Relaxed surfaces of CoW3B3 (Cmcm)

Miller indices refer to the conventional cell with roughly a = 3.2 Å, b = 8.4 Å, c = 10.7 Å. A slab's termination, or an adsorbate's site, needn't be the most stable one. Unless it was free, the lattice is the bulk crystal's, which may come from another functional.

A (130) slab (30 B, 10 Co and 30 W atoms), relaxed in r2SCAN:
70
Lattice="6.3452 0 0 0 10.7271 0 0 0 24.1676" pbc="T T F"
B 3.28 1.049 7.41
B 3.866 2.682 7.434
B 3.28 4.315 7.41
B 5.539 8.045 7.677
W 5.52 1.173 7.765
W 5.52 4.19 7.765
B 6.178 6.456 7.84
B 6.178 9.635 7.84
Co 1.552 0.018 7.878
Co 1.552 5.346 7.878
W 1.64 2.682 7.987
W 1.477 8.045 8.064
W 3.903 6.475 8.189
W 3.903 9.615 8.189
B 0.895 1.086 9.47
B 0.895 4.278 9.47
W 3.216 1.151 9.724
W 3.216 4.213 9.724
B 3.238 8.045 9.721
Co 5.594 5.38 9.95
Co 5.594 10.711 9.95
W 5.564 2.682 9.991
W 5.581 8.045 9.987
B 1.576 2.682 10.254
W 1.586 6.5 10.259
W 1.586 9.591 10.259
B 3.923 6.468 10.477
B 3.923 9.622 10.477
B 4.87 1.064 11.553
B 4.87 4.299 11.553
W 0.841 1.142 11.812
W 0.841 4.221 11.812
B 0.856 8.045 11.81
Co 3.204 0 12.084
W 3.216 2.682 12.094
Co 3.204 5.364 12.084
W 3.192 8.045 12.074
B 5.552 2.682 12.357
W 5.566 6.506 12.355
W 5.566 9.585 12.355
B 1.537 6.428 12.615
B 1.537 9.663 12.615
B 2.484 1.105 13.691
B 2.484 4.259 13.691
W 4.821 1.136 13.908
W 4.821 4.227 13.908
B 4.831 8.045 13.913
Co 0.814 0.016 14.218
W 0.827 2.682 14.181
Co 0.814 5.348 14.218
W 0.844 8.045 14.176
B 3.17 2.682 14.446
W 3.192 6.514 14.443
W 3.192 9.576 14.443
B 5.512 6.449 14.697
B 5.512 9.641 14.697
W 2.505 1.112 15.979
W 2.505 4.252 15.979
W 4.931 2.682 16.103
W 4.768 8.045 16.18
B 0.229 1.093 16.328
B 0.229 4.271 16.328
Co 4.856 5.381 16.29
Co 4.856 10.709 16.29
W 0.887 6.537 16.402
W 0.887 9.554 16.402
B 0.869 2.682 16.49
B 2.541 8.045 16.734
B 3.128 6.413 16.757
B 3.128 9.678 16.757

A (113) slab (30 B, 10 Co and 30 W atoms), relaxed in r2SCAN with the first 24 atoms held:
70
Lattice="4.4941 0 0 -1.1456 13.9338 0 0 0 25.9026" pbc="T T F"
W 2.222 5.553 10.863
B 3.411 7.534 10.888
W 0.01 12.374 11.039
W 3.389 0.17 11.367
B 0.11 2.179 11.428
B 2.343 11.779 11.687
Co 1.116 10.15 11.934
B -0.11 8.521 12.182
B 3.268 4.188 12.44
W -0.011 6.196 12.501
W 2.222 7.926 12.83
W 1.155 0.813 13.006
B 3.316 12.766 12.98
Co 3.378 2.237 13.075
W 1.106 3.662 13.145
B 2.295 5.642 13.17
W 3.388 10.483 13.321
W 1.127 12.212 13.649
B 3.488 0.287 13.71
B 1.227 9.888 13.969
Co 0 8.258 14.216
B 3.268 6.629 14.464
B 2.151 2.296 14.722
W 3.367 4.305 14.783
Co 3.332 13.783 7.495
B 2.086 12.222 7.684
B 1.048 7.965 7.955
B -0.036 9.359 8.081
W 2.164 9.952 8.098
W -0.074 11.659 8.32
B 2.26 2.584 8.427
Co 1.071 6.004 8.524
B 1.161 3.952 8.638
W 3.348 4.594 8.637
W 3.295 7.443 8.624
W 2.32 0.307 8.79
W -0.001 2.058 9.112
B -1.01 13.673 9.42
Co 2.239 12.035 9.725
B 0.982 10.422 9.922
B -0.087 6.092 10.165
W 1.096 8.096 10.251
W 3.33 9.809 10.521
B 1.101 0.731 10.693
W 2.261 2.729 10.76
Co 0.026 4.141 10.785
W 1.102 6.032 15.139
B 2.199 10.875 15.275
W 3.382 12.887 15.317
Co 2.234 0.357 15.378
W 0.008 1.767 15.394
B 1.173 3.748 15.425
W 2.266 8.591 15.633
W 0.012 10.318 15.902
B 1.199 12.328 15.998
B 0.103 7.979 16.224
Co 3.357 6.358 16.402
W 2.285 2.509 17.047
W 0.081 4.22 17.34
B 1.123 0.565 17.461
W 2.304 10.968 17.534
W 2.278 13.858 17.518
Co 0.044 12.421 17.637
B 0.032 1.937 17.703
B 2.378 4.783 17.769
W 1.17 6.732 17.822
W 3.419 8.433 18.055
B 1.132 9.053 18.088
B 0.047 10.444 18.197
B 3.42 6.095 18.369

A (010) slab (18 B, 6 Co and 18 W atoms), relaxed in r2SCAN with the first 14 atoms held:
42
Lattice="3.1674 0 0 0 10.7271 0 0 0 26.3177" pbc="T T F"
B 1.584 1.096 11.576
B 1.584 4.267 11.576
Co 0 0 12.29
W 0 2.682 12.278
Co 0 5.364 12.29
W 0 8.045 12.302
B 1.584 6.46 13.004
B 1.584 9.631 13.004
B 1.584 8.045 14.044
W 1.584 1.141 14.069
W 1.584 4.223 14.069
B 0 2.682 14.742
W 0 6.504 14.717
W 0 9.586 14.717
B 0 1.149 7.587
B 0 4.215 7.587
Co 1.584 0.031 8.015
Co 1.584 5.332 8.015
W 1.584 2.682 8.085
W 1.584 8.045 8.29
B 0 6.468 8.726
B 0 9.623 8.726
W 0 1.115 9.873
W 0 4.249 9.873
B 0 8.045 9.877
B 1.584 2.682 10.508
W 1.584 6.484 10.495
W 1.584 9.607 10.495
B 0 1.095 15.81
B 0 4.268 15.81
W 1.584 2.682 16.429
Co 1.584 0.016 16.506
Co 1.584 5.348 16.506
W 1.584 8.045 16.511
B 0 6.497 17.251
B 0 9.594 17.251
W 0 1.15 18.295
W 0 4.214 18.295
B 0 8.045 18.439
B 1.584 2.682 18.724
W 1.584 6.465 18.836
W 1.584 9.625 18.836

A (131) slab (30 B, 10 Co and 30 W atoms), relaxed in r2SCAN with the first 27 atoms held:
70
Lattice="6.3452 0 0 2.3717 10.9306 0 0 0 24.7855" pbc="T T F"
W 6.338 8.95 10.518
Co 3.974 10.124 10.461
B 3.261 3.48 10.775
B 2.314 8.949 10.755
W 1.61 1.824 10.984
W 5.583 3.392 10.995
B 3.95 1.775 11.234
Co 1.602 4.457 11.491
B 5.599 7.14 11.747
W 3.967 5.523 11.987
W 1.594 7.091 11.997
B 6.288 5.434 12.207
B 3.261 10.896 12.226
Co 7.947 9.721 12.521
W 5.583 10.895 12.463
W 3.967 8.547 12.578
B 0.89 3.077 12.835
B 6.288 8.546 12.816
W 5.583 1.42 13.045
W 3.211 2.989 13.055
B 1.579 1.371 13.295
Co 5.576 4.054 13.551
B 3.227 6.736 13.807
W 1.595 5.119 14.047
W 5.568 6.687 14.058
B 3.916 5.031 14.267
B 7.235 10.492 14.287
Co 6.243 5.381 7.554
B 3.921 7.972 7.709
B 4.565 6.427 7.923
W 2.217 6.377 7.98
B 4.572 9.519 8.048
B 5.677 0.685 8.138
W 6.23 7.952 8.107
Co 6.312 10.56 8.379
W 1.58 0.758 8.511
W 2.314 9.386 8.509
B 6.286 2.232 8.607
B 5.706 3.831 8.691
W 3.998 2.203 9.018
W 1.608 3.748 9.012
Co 4.029 4.853 9.141
B 7.968 7.549 9.728
W 6.317 5.884 9.915
W 3.956 7.486 9.998
B 2.351 5.808 10.141
B 3.267 0.341 10.158
W 5.592 0.379 10.428
W 3.219 10.485 14.521
W 7.921 8.132 14.614
Co 5.563 9.32 14.582
B 4.846 2.691 14.884
B 3.902 8.162 14.887
W 3.226 1.013 15.009
W 0.866 2.629 15.232
B 5.546 0.947 15.301
Co 3.157 3.676 15.828
W 5.58 4.751 16.014
W 3.146 6.304 16.029
B 1.472 4.656 16.305
W 5.586 7.741 16.539
W 7.2 10.035 16.532
B 7.227 6.22 16.568
Co 3.22 8.885 16.662
W 0.886 0.559 16.933
B 2.529 2.102 16.903
B 7.834 7.804 16.908
W 4.861 2.081 17.017
B 4.946 9.928 16.992
B 3.181 0.573 17.311

A (113) slab (60 B, 20 Co and 60 W atoms), relaxed in r2SCAN:
140
Lattice="8.9882 0 0 -1.1456 13.9338 0 0 0 26.1502" pbc="T T F"
Co 7.758 13.821 7.525
B 6.599 12.228 7.729
B 2.191 12.339 7.791
B 1.064 7.98 7.949
B 5.547 7.952 7.947
B -0.03 9.365 8.011
B 4.48 9.356 8.147
W 6.686 9.944 8.095
W 2.165 9.987 8.109
W -0.047 11.665 8.336
W 4.422 11.673 8.339
B 3.271 13.629 8.34
B 6.742 2.54 8.43
B 2.235 2.559 8.419
Co 1.065 5.998 8.507
Co 5.575 5.988 8.507
B 1.152 3.934 8.631
W 3.342 4.56 8.622
W 7.828 4.564 8.62
W 3.293 7.434 8.618
W 7.799 7.453 8.604
B 5.638 3.905 8.675
W 6.669 0.242 8.813
W 2.278 0.286 8.787
W -0.023 2.047 9.089
W 4.49 1.954 9.085
B -1.065 13.653 9.435
Co 2.256 12.049 9.769
Co 6.723 12.001 9.758
B 1.004 10.442 9.948
B 5.471 10.387 9.907
B -0.091 6.091 10.147
B 4.413 6.075 10.141
W 1.098 8.093 10.249
W 5.591 8.086 10.241
W 3.331 9.811 10.522
W 7.834 9.807 10.526
B 1.065 0.727 10.683
B 5.587 0.726 10.731
W 2.251 2.711 10.745
W 6.741 2.713 10.758
Co 0.034 4.139 10.758
Co 4.524 4.11 10.763
W 2.229 5.517 10.817
W 6.719 5.518 10.831
B 3.407 7.532 10.871
B 7.9 7.529 10.864
W 0.016 12.367 11.033
W 4.507 12.375 11.031
W 3.369 0.176 11.366
W 7.86 0.175 11.362
B 0.084 2.182 11.393
B 4.579 2.154 11.382
B 2.367 11.789 11.733
B 6.859 11.781 11.735
Co 5.612 10.164 11.936
Co 1.113 10.156 11.955
B -0.116 8.519 12.183
B 4.375 8.52 12.172
B 3.292 4.178 12.419
B 7.786 4.176 12.412
W -0.009 6.197 12.49
W 4.476 6.193 12.481
W 2.211 7.922 12.815
W 6.712 7.93 12.809
W 1.156 0.811 12.985
W 5.638 0.821 13.015
B 3.311 12.773 13
B 7.802 12.77 12.993
Co 3.378 2.237 13.075
Co 7.872 2.237 13.075
W 1.118 3.654 13.135
W 5.6 3.664 13.165
B 2.3 5.636 13.151
B 6.796 5.639 13.157
W 3.399 10.487 13.335
W 7.887 10.479 13.341
B 3.464 0.297 13.731
B 7.958 0.299 13.738
W 1.134 12.215 13.669
W 5.619 12.212 13.66
B 1.235 9.888 13.978
B 5.726 9.889 13.967
Co -0.002 8.245 14.214
Co 4.497 8.253 14.196
B 3.243 6.619 14.417
B 7.739 6.628 14.415
B 2.177 2.321 14.769
B 6.672 2.293 14.757
W 3.387 4.299 14.784
W 7.884 4.3 14.788
W 1.104 6.034 15.119
W 5.594 6.042 15.118
B 2.204 10.877 15.279
B 6.698 10.88 15.286
W 3.381 12.891 15.333
W 7.88 12.891 15.319
Co 6.722 0.336 15.392
Co 2.232 0.365 15.388
W 0.015 1.762 15.393
W 4.505 1.764 15.406
B 1.169 3.749 15.419
B 5.691 3.748 15.468
W 2.279 8.598 15.629
W 6.764 8.602 15.625
W 0.019 10.322 15.909
W 4.512 10.315 15.901
B 1.197 12.334 16.009
B 5.701 12.318 16.003
B 0.139 8.021 16.243
B 4.606 7.966 16.202
Co 3.355 6.359 16.381
Co 7.876 6.407 16.392
B 6.675 4.755 16.715
W 6.779 2.428 17.061
W 2.266 2.521 17.065
W 0.087 4.233 17.337
W 4.478 4.188 17.363
B 5.604 0.541 17.52
B 1.118 0.57 17.475
W 2.318 10.975 17.532
W 6.799 10.956 17.546
W 2.268 13.848 17.528
W 6.771 13.844 17.53
Co 0.035 12.421 17.643
Co 4.545 12.411 17.643
B 0.013 1.935 17.72
B 4.521 1.916 17.731
B 2.339 4.779 17.81
W 1.188 6.736 17.811
W 5.657 6.743 17.814
W 3.445 8.422 18.042
B 1.13 9.053 18.003
W 7.912 8.465 18.055
B 5.64 9.044 18.139
B 4.547 10.429 18.201
B 0.063 10.457 18.203
B 3.419 6.07 18.359
B 8 6.181 18.422
Co 6.84 4.588 18.625

A (131) slab (60 B, 20 Co and 60 W atoms), relaxed in r2SCAN:
140
Lattice="11.185 0 0 -2.6909 12.4019 0 0 0 25.0418" pbc="T T F"
Co 5.243 1.215 7.552
B 7.306 4.027 7.709
B 5.897 10.203 7.724
B 5.927 3.064 7.931
W 5.462 5.33 7.991
B 7.572 9.938 8.008
W 4.007 11.556 8.003
B 0.532 0.787 8.147
W 7.763 1.768 8.114
B 8.945 3.733 8.104
B -0.796 7 8.132
W 6.413 7.963 8.106
B 4.557 9.234 8.13
Co 10.326 2.26 8.395
Co 8.966 8.464 8.378
W -0.238 4.823 8.507
W 8.343 5.914 8.511
B 0.882 6.753 8.473
W -1.621 11.001 8.51
W 6.981 12.113 8.505
B 2.169 0.513 8.625
B 3.61 1.421 8.687
B 2.29 7.654 8.736
W 1.659 2.739 9.015
W 2.665 5.449 9.01
W 0.322 8.946 9.019
W 1.315 11.614 9.014
Co 4.249 3.278 9.132
Co 2.898 9.5 9.215
B 7.734 0.02 9.733
B 6.392 6.206 9.738
W 4.397 7.478 9.792
W 5.75 1.273 9.914
W 6.815 3.906 9.998
W 5.47 10.142 10.029
B 4.844 5.137 10.12
B -0.295 3.077 10.167
B -1.653 9.278 10.158
B 3.495 11.357 10.154
W 0.221 0.812 10.439
Co 9.39 4.438 10.444
W -1.133 7.012 10.423
W 8.753 1.917 10.532
W 7.4 8.113 10.522
Co 8.044 10.645 10.453
B 2.784 3.741 10.73
B 7.901 5.822 10.746
B 6.567 12.043 10.748
B 1.421 9.943 10.76
W 3.158 1.448 11.006
W 0.782 5.027 10.975
W 1.8 7.655 11.009
W -0.57 11.236 10.993
B 1.247 2.722 11.25
B -0.113 8.918 11.245
Co 3.367 5.569 11.461
Co 2.013 11.771 11.476
B 5.45 8.434 11.723
B 6.819 2.239 11.755
W 4.88 3.491 11.945
W 5.907 6.152 11.995
W 3.534 9.698 11.957
W 4.568 12.347 12.006
B 5.269 1.199 12.22
B 9.985 5.315 12.2
B 3.928 7.41 12.163
B 8.64 11.516 12.207
Co 9.841 0.493 12.529
W 10.491 3.059 12.468
Co 8.492 6.699 12.512
W 9.136 9.26 12.462
W 7.843 4.133 12.574
W 6.507 10.334 12.58
B 8.348 1.878 12.842
B 1.879 5.994 12.822
B 7.003 8.079 12.835
B 0.529 12.184 12.879
W 1.242 1.04 13.047
W -0.111 7.247 13.036
W 2.269 3.701 13.097
W 0.924 9.896 13.085
B 0.33 4.953 13.287
B -0.993 11.16 13.319
Co 3.781 1.624 13.581
Co 2.445 7.823 13.566
B 5.902 4.47 13.792
B 4.571 10.676 13.797
W 3.991 5.744 14.036
W 5.027 8.359 14.049
W 2.658 11.939 14.033
W 6.367 2.166 14.067
B 10.433 1.37 14.296
B 4.365 3.451 14.312
B 9.076 7.551 14.293
B 3.037 9.652 14.282
W 9.58 5.276 14.509
W 8.243 11.481 14.52
W 8.281 0.181 14.619
Co 8.943 2.754 14.598
W 6.927 6.38 14.603
Co 7.598 8.95 14.589
B 2.304 2.055 14.921
B 7.444 4.115 14.875
B 0.963 8.237 14.888
B 6.111 10.317 14.884
W 0.334 3.287 15.044
W -1.012 9.452 15.013
W 1.398 5.92 15.128
W 0.061 12.117 15.25
B 0.756 0.986 15.304
B -0.585 7.173 15.308
Co 1.56 10.094 15.827
Co 2.9 3.914 15.91
W 4.483 1.743 16.032
W 5.49 4.453 16.026
W 3.143 7.98 16.028
W 4.136 10.648 16.023
B 2.168 11.94 16.306
B 3.539 5.771 16.355
B 4.979 6.679 16.417
W 9.99 1.278 16.531
W 7.387 2.369 16.534
W 8.662 7.481 16.537
W 6.079 8.593 16.532
B 6.266 0.439 16.569
Co 8.008 4.932 16.647
Co 6.677 11.131 16.663
B 7.944 0.192 16.91
B 9.388 3.459 16.937
W -0.615 5.425 16.928
B 6.617 6.405 16.895
B -0.099 10.36 16.912
W -1.955 11.631 16.935
W 0.45 8.039 17.039
B 8.071 9.657 17.034
W 1.686 1.862 17.05
B 1.221 4.128 17.111
B -0.158 3.165 17.333
B -1.439 9.391 17.318
Co 1.906 5.977 17.49
